Relaxed crystal structures

Fe3CoSi2 (P-3m1), relaxed in r2SCAN:
{"group": "P-3m1", "cell": {"a": 3.905, "c": 4.804}, "sites": [["Co", "1a", 0, 0, 0], ["Fe", "1b", 0, 0, 0.5], ["Fe", "2d", "1/3", "2/3", 0.6797], ["Si", "2d", "1/3", "2/3", 0.1805]]}

FeCoSi (Pnma), no spin, relaxed in r2SCAN:
{"group": "Pnma", "cell": {"a": 4.822, "b": 3.691, "c": 6.949}, "sites": [["Fe", "4c", 0.0359, 0.25, 0.2225], ["Co", "4c", 0.1722, 0.25, 0.5607], ["Si", "4c", 0.6973, 0.25, 0.6061]]}

FeCoSi (Immm), relaxed in r2SCAN:
{"group": "Immm", "cell": {"a": 3.913, "b": 11.821, "c": 5.534}, "sites": [["Fe", "4g", 0, 0.3359, 0], ["Fe", "4j", 0.5, 0, 0.2442], ["Co", "8l", 0, 0.1664, 0.2475], ["Si", "2a", 0, 0, 0], ["Si", "2c", 0.5, 0.5, 0], ["Si", "4h", 0, 0.3329, 0.5]]}

FeCoSi (P3m1), relaxed in r2SCAN:
{"group": "P3m1", "cell": {"a": 3.919, "c": 4.823}, "sites": [["Co", "1a", 0, 0, 0], ["Fe", "1a", 0, 0, 0.5004], ["Fe", "1b", "1/3", "2/3", 0.6702], ["Co", "1c", "2/3", "1/3", 0.3143], ["Si", "1b", "1/3", "2/3", 0.1729], ["Si", "1c", "2/3", "1/3", 0.8142]]}

FeIrSi (P-62m), relaxed in r2SCAN:
{"group": "P-62m", "cell": {"a": 6.263, "c": 3.562}, "sites": [["Fe", "3g", 0.594, 0, 0.5], ["Ir", "3f", 0.2652, 0, 0], ["Si", "2c", "1/3", "2/3", 0], ["Si", "1b", 0, 0, 0.5]]}
